Relaxed structures: PbTiO3/SrSnO3 on Ba0.5Pb0.5TiO3(001)

Each layer is strained to the substrate's lattice, and an alloy is one ordered cell. In a superlattice, the layers' middles were held while the interfaces relaxed.

A superlattice of the two layers (O72Pb11Sn13Sr13Ti11), relaxed in r2SCAN:
120
Lattice="5.606 0 0 0 5.606 0 0 -0.0912 48.4354" pbc="T T T"
Pb 0.005 3.049 1.943
O 0.093 5.521 1.924
Pb 2.845 0.182 1.964
O 2.681 2.67 1.961
O 4.179 1.308 3.827
O 4.215 4.115 3.809
Ti 0.011 0.134 3.872
Ti 2.808 2.923 3.915
O 1.412 1.319 3.994
O 1.388 4.12 3.974
Pb 2.815 0.171 5.871
O 2.923 2.731 5.856
Pb 0.015 2.991 5.867
O 5.478 5.515 5.857
O 1.399 1.404 7.714
O 1.404 4.207 7.714
Ti 0 0 7.815
Ti 2.803 2.803 7.815
O 4.202 1.399 7.917
O 4.207 4.202 7.917
O 0.137 0 9.769
Pb 2.814 -0.001 9.769
O 2.666 2.803 9.769
Pb 5.595 2.802 9.769
O 4.202 1.399 11.621
O 4.207 4.202 11.621
Ti 0 0 11.723
Ti 2.803 2.803 11.723
O 1.399 1.404 11.824
O 1.404 4.207 11.824
Pb 2.792 0.001 13.676
O 5.469 0 13.676
Pb 0.011 2.804 13.676
O 2.94 2.803 13.676
Ti 5.486 0.014 15.638
O 1.48 1.38 15.556
Ti 2.696 2.813 15.623
O 1.467 4.2 15.554
O 4.278 1.409 15.693
O 4.273 4.191 15.706
O 0.165 -0.01 17.595
Pb 2.583 0.052 17.594
O 2.849 2.772 17.596
Pb 5.345 2.855 17.596
O 4.279 1.398 19.533
O 4.26 4.21 19.505
Ti 5.498 0.021 19.56
O 1.504 1.357 19.615
Ti 2.669 2.817 19.559
O 1.477 4.204 19.605
Sr 2.759 0.026 21.468
O 2.969 2.811 21.509
Pb 5.471 2.867 21.496
O 5.556 5.543 21.51
O 1.096 1.699 23.535
O 1.726 4.521 23.543
Sn 0 -0.004 23.583
O 3.891 1.082 23.62
Sn 2.793 2.798 23.583
O 4.513 3.888 23.66
Sr 2.79 -0.007 25.649
O 0.084 -0.003 25.651
Sr 0.016 2.786 25.66
O 2.716 2.777 25.651
Sn 0 -0.021 27.72
O 4.513 1.689 27.67
Sn 2.803 2.782 27.72
O 3.896 4.492 27.659
O 1.708 1.073 27.779
O 1.093 3.876 27.771
Sr 2.82 -0.028 29.787
O 5.513 -0.032 29.787
O 2.894 2.779 29.787
Sr 5.591 2.777 29.788
O 1.092 1.676 31.798
O 1.711 4.479 31.798
Sn 0 -0.035 31.855
O 3.895 1.057 31.912
Sn 2.803 2.768 31.855
O 4.514 3.86 31.912
O 0.092 -0.042 33.927
Sr 2.787 -0.042 33.927
Sr 0.016 2.761 33.927
O 2.711 2.761 33.927
O 4.514 1.662 35.943
O 3.895 4.465 35.943
Sn 0 -0.049 36
Sn 2.803 2.754 36
O 1.711 1.043 36.057
O 1.092 3.846 36.057
Sr 2.819 -0.056 38.072
O 5.514 -0.056 38.072
O 2.895 2.747 38.072
Sr 5.59 2.747 38.072
Sn 0.001 -0.061 40.142
O 1.091 1.649 40.077
Sn 2.801 2.741 40.14
O 1.71 4.452 40.077
O 3.897 1.033 40.204
O 4.509 3.837 40.205
O 0.117 -0.071 42.21
Sr 2.782 -0.063 42.211
Sr 0.018 2.741 42.211
O 2.684 2.729 42.208
O 4.515 1.635 44.2
O 3.895 4.439 44.198
Sn 5.602 -0.074 44.28
Sn 2.804 2.726 44.269
O 1.706 1.017 44.367
O 1.094 3.825 44.363
O 2.945 2.725 46.317
Sr 5.594 2.727 46.37
Sr 2.815 5.51 46.372
O 5.471 5.517 46.361
O 1.231 1.393 48.21
O 1.485 4.261 48.226
Ti 0.013 -0.063 48.302
O 4.059 1.088 48.396
Sn 2.801 2.721 48.355
O 4.403 3.964 48.404
